Relaxed structures from a DFT study of the aqueous equilibrium [Pt(OH)2(H2O)4]²⁺ ⇌ [Pt(OH)3(H2O)3]⁺ + H⁺

They can include metastable forms and fragments. Learned potentials proposed many of the starting structures.

A dissolved species (10 H, 6 O and 1 Pt atoms, charge +2, singlet), relaxed in B3LYP-D4 in a continuum of water:
17
pbc="F F F"
Pt 0.035 0.014 -0.01
O -0.621 -1.676 1.05
O 1.866 -0.491 0.433
O 0.045 -1.089 -1.703
O 0 1.11 1.687
O -1.977 0.519 -0.347
O 0.558 1.556 -1.085
H 0.129 -2.221 1.357
H -1.127 -1.44 1.851
H 2.443 -0.203 -0.296
H 0.329 -0.529 -2.456
H 0.689 -1.826 -1.65
H -0.158 2.058 1.499
H 0.876 1.06 2.123
H -2.062 1.388 -0.785
H -2.428 -0.121 -0.93
H 1.403 1.89 -0.736

A dissolved species (10 H, 6 O and 1 Pt atoms, charge +2, singlet), relaxed in B3LYP-D4 in a continuum of water:
17
pbc="F F F"
Pt -0.042 0.029 0.014
O -0.125 -1.947 -0.696
O -1.976 -0.05 0.263
O 0.119 1.861 0.668
O 0.289 -0.619 1.899
O 2.04 0.021 -0.288
O -0.34 0.659 -1.884
H 0.419 0.148 2.496
H -2.208 0.562 0.984
H 2.282 -0.154 -1.217
H -0.975 -2.375 -0.476
H -1.298 0.699 -2.085
H -0.708 2.328 0.456
H -0.485 -1.107 2.25
H 0.569 -2.511 -0.303
H 2.436 0.886 -0.067
H 0.002 1.568 -2.014

A dissolved species (10 H, 6 O and 1 Pt atoms, charge +2, singlet), relaxed in B3LYP-D4 in a continuum of water:
17
pbc="F F F"
Pt 0.125 -0.007 -0.135
O -0.443 -1.752 0.886
O 1.979 -0.502 0.208
O 0.116 -1.082 -1.848
O 0.142 1.097 1.556
O -1.896 0.454 -0.495
O 0.674 1.535 -1.197
H 0.162 -1.963 1.623
H -1.337 -1.703 1.274
H 2.519 0.149 -0.277
H 0.268 -0.51 -2.629
H 0.845 -1.737 -1.845
H 1.009 1.003 2.004
H -0.539 0.818 2.202
H -2.396 0.651 0.32
H -1.969 1.254 -1.052
H 0.741 2.296 -0.595

A dissolved species with 12 outer waters (34 H, 18 O and 1 Pt atoms, charge +2, singlet), relaxed in B3LYP-D4 in a continuum of water:
53
pbc="F F F"
Pt -0.691 -0.055 -0.516
O -1.236 -1.814 0.451
O 1.183 -0.271 0.102
O -0.299 -1.127 -2.18
O -1.134 1.028 1.144
O -2.69 0.114 -1.048
O -0.255 1.576 -1.543
H -0.414 -2.328 0.719
H -1.75 -1.605 1.292
H 1.792 0.097 -0.577
H 0.435 -0.688 -2.748
H 0.029 -2.077 -1.978
H -1.718 1.849 0.951
H -0.278 1.35 1.593
H -2.858 1.008 -1.463
H -2.923 -0.584 -1.742
H 0.391 2.117 -1.036
O 1.605 -0.137 -3.6
H 2.152 0.379 -2.956
H 1.29 0.511 -4.249
O 0.502 -3.534 -1.718
H 1.253 -3.769 -2.286
H 0.865 -3.479 -0.801
O -2.683 3.042 0.738
H -2.286 3.882 1.015
H -2.776 3.102 -0.242
O 2.984 1.071 -1.598
H 3.942 0.998 -1.47
H 2.707 1.917 -1.174
O 1.219 1.615 2.015
H 1.491 1.442 2.95
H 1.471 0.827 1.472
O 1.728 3.093 -0.241
H 1.638 2.799 0.694
H 1.778 4.06 -0.226
O 1.145 -2.858 0.814
H 1.445 -1.931 0.646
H 1.542 -3.167 1.664
O 1.927 1.222 4.626
H 1.41 0.524 5.06
H 2.851 0.951 4.747
O -2.478 -1.004 2.618
H -2.225 -0.087 2.395
H -3.447 -1.022 2.567
O -2.634 2.611 -1.942
H -2.88 2.946 -2.817
H -1.658 2.401 -1.954
O 2.196 -3.824 3.15
H 3.157 -3.716 3.228
H 1.838 -3.406 3.95
O -3.083 -1.685 -2.898
H -3.439 -2.528 -2.573
H -2.13 -1.843 -3.024

A dissolved species with 12 outer waters (34 H, 18 O and 1 Pt atoms, charge +2, singlet), relaxed in B3LYP-D4 in a continuum of water:
53
pbc="F F F"
Pt -0.131 -0.223 0.815
O -0.808 -1.662 2.121
O 1.733 -0.414 1.5
O 0.168 -1.73 -0.515
O -0.53 1.204 2.187
O -2.092 -0.034 0.209
O 0.417 1.129 -0.536
H -0.107 -2.321 2.44
H -1.26 -1.26 2.927
H 2.263 0.318 1.115
H 0.331 -1.347 -1.447
H 0.986 -2.254 -0.256
H -0.736 2.137 1.816
H 0.206 1.254 2.88
H -2.202 0.85 -0.265
H -2.384 -0.752 -0.453
H 1.262 1.54 -0.25
O 0.905 -3.5 2.827
H 1.544 -3.457 2.08
H 1.423 -3.288 3.619
O 1.408 0.871 3.88
H 2.065 1.575 3.999
H 1.768 0.291 3.166
O -1.993 -0.499 -3.753
H -1.035 -0.471 -3.495
H -2.027 -0.943 -4.614
O -1.959 2.295 -1.001
H -2.321 2.3 -1.924
H -1.004 2.05 -1.065
O -2.975 2.058 -3.51
H -2.63 1.152 -3.704
H -2.578 2.631 -4.184
O 2.82 -0.792 -4.092
H 3.263 0.032 -4.351
H 3.49 -1.279 -3.587
O 0.498 -0.426 -2.711
H 1.358 -0.527 -3.191
H 0.586 0.342 -2.091
O 2.309 -2.816 0.566
H 2.379 -1.897 0.945
H 3.142 -3.008 0.11
O -2.949 -1.751 -1.527
H -2.644 -1.38 -2.393
H -2.508 -2.612 -1.449
O -2.086 -0.487 4.087
H -1.75 -0.645 4.983
H -1.829 0.428 3.878
O 2.929 1.876 0.411
H 3.685 1.859 -0.197
H 3.097 2.617 1.014
O -1.28 3.513 1.346
H -1.643 3.297 0.455
H -0.572 4.156 1.186

A dissolved species with 12 outer waters (34 H, 18 O and 1 Pt atoms, charge +2, singlet), relaxed in B3LYP-D4 in a continuum of water:
53
pbc="F F F"
Pt -0.532 -0.638 0.243
O -1.345 -2.526 0.484
O 1.203 -1.259 0.95
O -0.031 -1.167 -1.65
O -1.003 -0.171 2.145
O -2.427 -0.05 -0.394
O 0.131 1.199 -0.06
H -0.636 -3.188 0.722
H -2.035 -2.525 1.223
H 1.935 -0.874 0.415
H 0.732 -0.626 -2.043
H 0.256 -2.151 -1.711
H -1.818 0.437 2.234
H -0.226 0.323 2.592
H -2.513 0.941 -0.334
H -2.574 -0.309 -1.358
H 0.93 1.361 0.491
O 0.897 2.568 -2.21
H 0.168 2.946 -2.724
H 0.478 2.047 -1.472
O 1.942 0.156 -2.744
H 1.635 1.097 -2.781
H 2.163 -0.11 -3.65
O -2.986 1.46 2.467
H -2.874 2.026 1.669
H -3.852 1.037 2.362
O 0.955 1.062 3.298
H 1.546 1.435 2.597
H 0.643 1.826 3.809
O -2.584 -0.882 -2.868
H -1.622 -1.052 -2.865
H -2.722 -0.2 -3.545
O -2.179 2.567 0.102
H -1.218 2.327 0.072
H -2.315 3.299 -0.517
O 3.361 -0.143 -0.421
H 3.014 -0.049 -1.339
H 4.195 -0.629 -0.491
O 0.655 -3.641 -1.853
H 1.48 -3.744 -2.352
H 0.863 -3.927 -0.933
O 2.531 1.909 1.232
H 2.988 1.233 0.683
H 2.548 2.741 0.699
O 0.903 -3.874 0.853
H 1.24 -2.948 1.01
H 1.184 -4.426 1.598
O -3.18 -2.407 2.338
H -2.845 -1.824 3.039
H -3.386 -3.244 2.785
O 2.466 4.076 -0.481
H 1.979 4.849 -0.159
H 1.88 3.665 -1.159
